Relaxed structures: Y2Fe2In

Biaxial strain was applied to Y2Fe2In in the (010) plane. Positive strain is tensile. Indices refer to the conventional cell of the ordered crystal (Cmmm). The atoms and the rest of the lattice relaxed, so that the only stress is the imposed one.

Y2Fe2In (Cmmm), relaxed in PBEsol (our DFT code):
{"group": "Cmmm", "cell": {"a": 3.696, "b": 13.308, "c": 4.074}, "sites": [["Fe", "4j", 0, 0.2875, 0.5], ["In", "2c", 0, 0.5, 0.5], ["Y", "4i", 0, 0.1373, 0]]}

Y2Fe2In (Cmmm), relaxed in optPBE-vdW (VASP):
{"group": "Cmmm", "cell": {"a": 3.75, "b": 13.601, "c": 4.116}, "sites": [["Fe", "4j", 0, 0.2872, 0.5], ["In", "2c", 0, 0.5, 0.5], ["Y", "4i", 0, 0.1378, 0]]}

Y2Fe2In (Cmmm), relaxed in r2SCAN+rVV10 (our DFT code):
{"group": "Cmmm", "cell": {"a": 3.685, "b": 13.465, "c": 4.123}, "sites": [["Fe", "4j", 0, 0.2869, 0.5], ["In", "2c", 0, 0.5, 0.5], ["Y", "4i", 0, 0.1372, 0]]}

Y2Fe2In (Cmmm), relaxed in HSE06 (our DFT code):
{"group": "Cmmm", "cell": {"a": 3.646, "b": 13.58, "c": 4.17}, "sites": [["Fe", "4j", 0, 0.2865, 0.5], ["In", "2c", 0, 0.5, 0.5], ["Y", "4i", 0, 0.1388, 0]]}

Y2Fe2In (Cmmm), -1.6% biaxial strain in the (010) plane, relaxed in r2SCAN (our DFT code):
{"group": "Cmmm", "cell": {"a": 3.638, "b": 13.763, "c": 4.073}, "sites": [["Fe", "4j", 0, 0.2868, 0.5], ["In", "2c", 0, 0.5, 0.5], ["Y", "4i", 0, 0.1374, 0]]}

Y2Fe2In (Cmmm), -1.6% biaxial strain in the (010) plane, relaxed in PBEsol (our DFT code):
{"group": "Cmmm", "cell": {"a": 3.637, "b": 13.523, "c": 4.008}, "sites": [["Fe", "4j", 0, 0.2879, 0.5], ["In", "2c", 0, 0.5, 0.5], ["Y", "4i", 0, 0.137, 0]]}

Y2Fe2In (Cmmm), -1.6% biaxial strain in the (010) plane, relaxed in optPBE-vdW (VASP):
{"group": "Cmmm", "cell": {"a": 3.69, "b": 13.821, "c": 4.05}, "sites": [["Fe", "4j", 0, 0.2875, 0.5], ["In", "2c", 0, 0.5, 0.5], ["Y", "4i", 0, 0.1375, 0]]}

Y2Fe2In (Cmmm), -1.6% biaxial strain in the (010) plane, relaxed in r2SCAN+rVV10 (our DFT code):
{"group": "Cmmm", "cell": {"a": 3.626, "b": 13.69, "c": 4.056}, "sites": [["Fe", "4j", 0, 0.2871, 0.5], ["In", "2c", 0, 0.5, 0.5], ["Y", "4i", 0, 0.137, 0]]}

Y2Fe2In (Cmmm), -1.6% biaxial strain in the (010) plane, relaxed in HSE06 (our DFT code):
{"group": "Cmmm", "cell": {"a": 3.588, "b": 13.807, "c": 4.103}, "sites": [["Fe", "4j", 0, 0.2869, 0.5], ["In", "2c", 0, 0.5, 0.5], ["Y", "4i", 0, 0.1387, 0]]}

Y2Fe2In (Cmmm), -0.8% biaxial strain in the (010) plane, relaxed in r2SCAN (our DFT code):
{"group": "Cmmm", "cell": {"a": 3.668, "b": 13.649, "c": 4.106}, "sites": [["Fe", "4j", 0, 0.2867, 0.5], ["In", "2c", 0, 0.5, 0.5], ["Y", "4i", 0, 0.1376, 0]]}

Y2Fe2In (Cmmm), -0.8% biaxial strain in the (010) plane, relaxed in PBEsol (our DFT code):
{"group": "Cmmm", "cell": {"a": 3.667, "b": 13.413, "c": 4.041}, "sites": [["Fe", "4j", 0, 0.2877, 0.5], ["In", "2c", 0, 0.5, 0.5], ["Y", "4i", 0, 0.1372, 0]]}

Y2Fe2In (Cmmm), -0.8% biaxial strain in the (010) plane, relaxed in optPBE-vdW (VASP):
{"group": "Cmmm", "cell": {"a": 3.72, "b": 13.708, "c": 4.083}, "sites": [["Fe", "4j", 0, 0.2874, 0.5], ["In", "2c", 0, 0.5, 0.5], ["Y", "4i", 0, 0.1377, 0]]}

Y2Fe2In (Cmmm), -0.8% biaxial strain in the (010) plane, relaxed in r2SCAN+rVV10 (our DFT code):
{"group": "Cmmm", "cell": {"a": 3.656, "b": 13.577, "c": 4.089}, "sites": [["Fe", "4j", 0, 0.287, 0.5], ["In", "2c", 0, 0.5, 0.5], ["Y", "4i", 0, 0.1371, 0]]}

Y2Fe2In (Cmmm), -0.8% biaxial strain in the (010) plane, relaxed in HSE06 (our DFT code):
{"group": "Cmmm", "cell": {"a": 3.617, "b": 13.692, "c": 4.137}, "sites": [["Fe", "4j", 0, 0.2867, 0.5], ["In", "2c", 0, 0.5, 0.5], ["Y", "4i", 0, 0.1387, 0]]}

Y2Fe2In (Cmmm), +0.8% biaxial strain in the (010) plane, relaxed in r2SCAN (our DFT code):
{"group": "Cmmm", "cell": {"a": 3.727, "b": 13.428, "c": 4.172}, "sites": [["Fe", "4j", 0, 0.2865, 0.5], ["In", "2c", 0, 0.5, 0.5], ["Y", "4i", 0, 0.1379, 0]]}

Y2Fe2In (Cmmm), +0.8% biaxial strain in the (010) plane, relaxed in PBEsol (our DFT code):
{"group": "Cmmm", "cell": {"a": 3.726, "b": 13.203, "c": 4.106}, "sites": [["Fe", "4j", 0, 0.2873, 0.5], ["In", "2c", 0, 0.5, 0.5], ["Y", "4i", 0, 0.1375, 0]]}

Y2Fe2In (Cmmm), +0.8% biaxial strain in the (010) plane, relaxed in optPBE-vdW (VASP):
{"group": "Cmmm", "cell": {"a": 3.78, "b": 13.498, "c": 4.149}, "sites": [["Fe", "4j", 0, 0.2871, 0.5], ["In", "2c", 0, 0.5, 0.5], ["Y", "4i", 0, 0.138, 0]]}

Y2Fe2In (Cmmm), +0.8% biaxial strain in the (010) plane, relaxed in r2SCAN+rVV10 (our DFT code):
{"group": "Cmmm", "cell": {"a": 3.715, "b": 13.358, "c": 4.155}, "sites": [["Fe", "4j", 0, 0.2867, 0.5], ["In", "2c", 0, 0.5, 0.5], ["Y", "4i", 0, 0.1374, 0]]}

Y2Fe2In (Cmmm), +0.8% biaxial strain in the (010) plane, relaxed in HSE06 (our DFT code):
{"group": "Cmmm", "cell": {"a": 3.676, "b": 13.468, "c": 4.203}, "sites": [["Fe", "4j", 0, 0.2863, 0.5], ["In", "2c", 0, 0.5, 0.5], ["Y", "4i", 0, 0.1388, 0]]}

Y2Fe2In (Cmmm), +1.6% biaxial strain in the (010) plane, relaxed in r2SCAN (our DFT code):
{"group": "Cmmm", "cell": {"a": 3.757, "b": 13.322, "c": 4.206}, "sites": [["Fe", "4j", 0, 0.2863, 0.5], ["In", "2c", 0, 0.5, 0.5], ["Y", "4i", 0, 0.138, 0]]}

Y2Fe2In (Cmmm), +1.6% biaxial strain in the (010) plane, relaxed in PBEsol (our DFT code):
{"group": "Cmmm", "cell": {"a": 3.755, "b": 13.108, "c": 4.139}, "sites": [["Fe", "4j", 0, 0.287, 0.5], ["In", "2c", 0, 0.5, 0.5], ["Y", "4i", 0, 0.1376, 0]]}

Y2Fe2In (Cmmm), +1.6% biaxial strain in the (010) plane, relaxed in optPBE-vdW (VASP):
{"group": "Cmmm", "cell": {"a": 3.81, "b": 13.399, "c": 4.182}, "sites": [["Fe", "4j", 0, 0.2868, 0.5], ["In", "2c", 0, 0.5, 0.5], ["Y", "4i", 0, 0.1382, 0]]}

Y2Fe2In (Cmmm), +1.6% biaxial strain in the (010) plane, relaxed in r2SCAN+rVV10 (our DFT code):
{"group": "Cmmm", "cell": {"a": 3.744, "b": 13.254, "c": 4.188}, "sites": [["Fe", "4j", 0, 0.2865, 0.5], ["In", "2c", 0, 0.5, 0.5], ["Y", "4i", 0, 0.1375, 0]]}

Y2Fe2In (Cmmm), +1.6% biaxial strain in the (010) plane, relaxed in HSE06 (our DFT code):
{"group": "Cmmm", "cell": {"a": 3.705, "b": 13.357, "c": 4.237}, "sites": [["Fe", "4j", 0, 0.2862, 0.5], ["In", "2c", 0, 0.5, 0.5], ["Y", "4i", 0, 0.1388, 0]]}

Y2Fe2In (Cmmm), +1.6% biaxial strain in the (010) plane, other dimensions held, relaxed in r2SCAN (our DFT code):
{"group": "Cmmm", "cell": {"a": 3.757, "b": 13.536, "c": 4.206}, "sites": [["Fe", "4j", 0, 0.2859, 0.5], ["In", "2c", 0, 0.5, 0.5], ["Y", "4i", 0, 0.1387, 0]]}

Y2Fe2In (Cmmm), +1.6% biaxial strain in the (010) plane, other dimensions held, relaxed in PBEsol (our DFT code):
{"group": "Cmmm", "cell": {"a": 3.755, "b": 13.307, "c": 4.139}, "sites": [["Fe", "4j", 0, 0.2868, 0.5], ["In", "2c", 0, 0.5, 0.5], ["Y", "4i", 0, 0.1383, 0]]}

Y2Fe2In (Cmmm), +1.6% biaxial strain in the (010) plane, other dimensions held, relaxed in optPBE-vdW (VASP):
{"group": "Cmmm", "cell": {"a": 3.81, "b": 13.601, "c": 4.182}, "sites": [["Fe", "4j", 0, 0.2865, 0.5], ["In", "2c", 0, 0.5, 0.5], ["Y", "4i", 0, 0.1388, 0]]}

Y2Fe2In (Cmmm), +1.6% biaxial strain in the (010) plane, other dimensions held, relaxed in r2SCAN+rVV10 (our DFT code):
{"group": "Cmmm", "cell": {"a": 3.744, "b": 13.466, "c": 4.188}, "sites": [["Fe", "4j", 0, 0.2862, 0.5], ["In", "2c", 0, 0.5, 0.5], ["Y", "4i", 0, 0.1382, 0]]}

Y2Fe2In (Cmmm), +1.6% biaxial strain in the (010) plane, other dimensions held, relaxed in HSE06 (our DFT code):
{"group": "Cmmm", "cell": {"a": 3.705, "b": 13.582, "c": 4.237}, "sites": [["Fe", "4j", 0, 0.2858, 0.5], ["In", "2c", 0, 0.5, 0.5], ["Y", "4i", 0, 0.1397, 0]]}
